Relaxed structures: Pm-3m ScRh3(100) on F-43m ZnS(100)

2 cells of ScRh3(100) on 2 of ZnS(100), with [01-1] along [001]; the film is strained by −2.4% and −2.4% in the plane and +2.8% along its normal. The learned potential PET-MAD placed the film on the substrate, for up to three pairs of terminations. DFT then relaxed up to 6 Å on each side of the interface, with the rest of the substrate held and the rest of the film rigid, and the same atoms of each slab alone.

The interface (18 Rh, 14 S, 6 Sc and 14 Zn atoms), relaxed in r2SCAN+rVV10:
52
Lattice="3.7975 3.7975 0 -3.7975 3.7975 0 0 0 43.2" pbc="T T F"
S -0.004 1.899 6.711
Zn -0.004 0.452 8.32
Zn -0.002 3.349 8.318
S -1.901 3.801 9.582
S 1.893 3.801 9.583
Zn -1.876 5.699 10.936
Zn 1.87 5.699 10.938
S -0.003 1.899 12.264
S -0.003 5.697 12.293
Zn 0 0 13.619
Zn 0 3.797 13.619
S -1.899 3.798 14.961
S 1.899 3.797 14.961
Zn -1.899 1.899 16.304
Zn 1.899 1.899 16.304
S 0 1.899 17.647
S 0 5.696 17.647
Zn 0 0 18.989
Zn 0 3.797 18.989
S -1.899 3.779 20.305
S 1.899 3.818 20.346
Zn -1.897 5.663 21.618
Zn -1.897 1.935 21.708
S 0.053 1.949 23.007
S -0.05 5.746 23.007
Zn 0.349 3.922 24.401
Zn 3.452 3.921 24.4
S -1.896 2.761 25.454
Rh 1.902 4.513 26.428
Rh 0.053 2.695 26.61
Rh -1.895 4.703 26.599
Rh -0.047 6.493 26.611
Sc 0.005 0.776 28.582
Rh -1.895 2.675 28.559
Rh 1.902 2.702 28.633
Sc 0.002 4.574 28.582
Rh -0.002 2.688 30.572
Rh -1.895 4.581 30.579
Rh 1.902 4.598 30.569
Rh 0.008 6.485 30.572
Sc 0.003 0.788 32.555
Rh -1.895 2.686 32.572
Rh 1.902 2.686 32.572
Sc 0.003 4.586 32.555
Rh 0.005 2.685 34.547
Rh -1.895 4.582 34.547
Rh 1.903 4.582 34.547
Rh 0.005 6.483 34.547
Sc 0.007 0.786 36.527
Rh -1.892 2.684 36.5
Rh 1.906 2.684 36.5
Sc 0.007 4.583 36.527

The strained slab of Pm-3m ScRh3(100) alone (18 Rh and 6 Sc atoms), relaxed in r2SCAN+rVV10:
24
Lattice="3.7975 3.7975 0 -3.7975 3.7975 0 0 0 23.04" pbc="T T F"
Rh 0.004 2.701 6.594
Rh -1.895 4.599 6.594
Rh 1.902 4.599 6.594
Rh 0.004 6.499 6.594
Sc 0.004 0.802 8.495
Rh -1.895 2.7 8.529
Rh 1.903 2.7 8.529
Sc 0.004 4.6 8.495
Rh 0.003 2.701 10.495
Rh -1.895 4.6 10.495
Rh 1.902 4.6 10.495
Rh 0.003 6.499 10.495
Sc 0.003 0.803 12.471
Rh -1.895 2.701 12.489
Rh 1.902 2.701 12.489
Sc 0.003 4.601 12.471
Rh 0.005 2.7 14.464
Rh -1.894 4.598 14.464
Rh 1.903 4.598 14.464
Rh 0.005 6.498 14.464
Sc 0.007 0.801 16.444
Rh -1.892 2.7 16.417
Rh 1.906 2.7 16.417
Sc 0.007 4.598 16.444

The interface (18 Rh, 14 S, 6 Sc and 14 Zn atoms), relaxed in r2SCAN+rVV10:
52
Lattice="3.7975 3.7975 0 -3.7975 3.7975 0 0 0 43.2" pbc="T T F"
S -0.004 1.899 6.612
Zn -0.004 0.452 8.221
Zn -0.002 3.349 8.219
S -1.901 3.801 9.483
S 1.893 3.801 9.484
Zn -1.876 5.699 10.837
Zn 1.87 5.699 10.838
S -0.003 1.899 12.165
S -0.003 5.697 12.194
Zn 0 0 13.52
Zn 0 3.797 13.52
S -1.899 3.798 14.862
S 1.899 3.797 14.862
Zn -1.899 1.899 16.205
Zn 1.899 1.899 16.205
S 0 1.899 17.547
S 0 5.696 17.547
Zn 0 0 18.89
Zn 0 3.797 18.89
S -1.899 3.796 20.202
S 1.899 3.796 20.26
Zn -1.899 1.947 21.572
Zn -1.899 5.645 21.572
S 0 1.896 22.921
S -0.001 5.694 22.921
Zn 0.448 3.794 24.282
Zn 3.348 3.795 24.281
S -1.899 3.792 25.218
Sc 1.899 2.115 26.646
Sc 1.897 5.469 26.646
Rh -3.674 3.794 26.783
Rh -0.125 3.792 26.783
Rh -0.001 1.894 28.718
Rh 1.898 3.792 28.698
Rh -0.001 5.691 28.717
Rh -1.899 3.792 28.758
Sc 1.898 1.903 30.717
Rh -3.792 3.792 30.729
Rh -0.007 3.792 30.729
Sc 1.898 5.682 30.717
Rh -0.001 1.893 32.712
Rh -1.899 3.794 32.712
Rh 1.898 3.794 32.712
Rh -0.001 5.69 32.712
Rh -0.001 3.795 34.698
Sc -1.898 5.695 34.674
Sc 1.899 5.695 34.674
Rh -0.001 7.592 34.698
Rh 0.001 1.891 36.596
Rh -1.898 3.793 36.597
Rh 1.899 3.793 36.597
Rh 0.001 5.688 36.596

The strained slab of Pm-3m ScRh3(100) alone (18 Rh and 6 Sc atoms), relaxed in r2SCAN+rVV10:
24
Lattice="3.7975 3.7975 0 -3.7975 3.7975 0 0 0 23.04" pbc="T T F"
Sc -1.9 5.687 6.53
Sc 1.897 5.686 6.53
Rh -0.001 3.788 6.663
Rh -0.001 7.586 6.663
Rh -0.001 1.889 8.578
Rh -1.9 3.788 8.578
Rh 1.897 3.788 8.578
Rh -0.001 5.686 8.578
Rh -0.001 3.787 10.593
Sc -1.9 5.686 10.553
Sc 1.897 5.686 10.553
Rh -0.001 7.585 10.593
Rh -0.002 1.888 12.56
Rh -1.9 3.789 12.559
Rh 1.898 3.789 12.559
Rh -0.002 5.685 12.56
Rh -0.002 3.79 14.545
Sc -1.899 5.69 14.521
Sc 1.898 5.69 14.521
Rh -0.002 7.587 14.545
Rh 0 1.886 16.443
Rh -1.899 3.789 16.444
Rh 1.899 3.789 16.444
Rh 0 5.683 16.443

The interface (18 Rh, 14 S, 6 Sc and 14 Zn atoms), relaxed in r2SCAN+rVV10:
52
Lattice="3.7975 3.7975 0 -3.7975 3.7975 0 0 0 43.2" pbc="T T F"
Zn 1.893 1.901 7.287
S -0.215 1.901 7.488
S 0.205 5.699 7.483
Zn -0.002 0.001 8.874
Zn -0.002 3.801 8.874
S -1.901 3.815 10.226
S 1.896 3.783 10.224
Zn -1.898 1.899 11.564
Zn 1.899 1.901 11.586
S 0 1.899 12.908
S 0 5.696 12.908
Zn 0 0 14.251
Zn 0 3.797 14.251
S -1.899 3.798 15.593
S 1.899 3.797 15.593
Zn -1.899 1.899 16.936
Zn 1.899 1.899 16.936
S 0 1.899 18.278
S 0 5.696 18.278
Zn -0.008 3.798 19.606
Zn 3.791 3.798 19.627
S -1.892 3.8 20.956
S 1.875 3.799 20.953
Zn 1.887 1.903 22.306
Zn 1.887 5.696 22.306
S -0.013 1.677 23.624
S -0.013 5.928 23.623
Zn -0.039 3.803 24.375
Rh -0.043 1.831 26.038
Rh -0.043 5.78 26.037
Rh -1.979 3.805 26.078
Rh 1.895 3.805 26.082
Sc -0.042 3.806 27.94
Rh 1.857 1.907 27.997
Rh 1.857 5.705 27.997
Sc 3.756 3.806 28.082
Rh -0.043 1.919 29.99
Rh -1.931 3.806 29.987
Rh 1.844 3.806 29.987
Rh -0.043 5.694 29.99
Rh 1.855 1.907 31.988
Sc -0.044 3.807 31.97
Sc 3.753 3.807 31.97
Rh 1.855 5.705 31.988
Rh -0.042 1.907 33.963
Rh -1.942 3.804 33.962
Rh 1.856 3.804 33.962
Rh -0.042 5.704 33.963
Rh 1.859 1.906 35.916
Sc -0.04 3.805 35.942
Sc 3.757 3.805 35.942
Rh 1.859 5.703 35.916
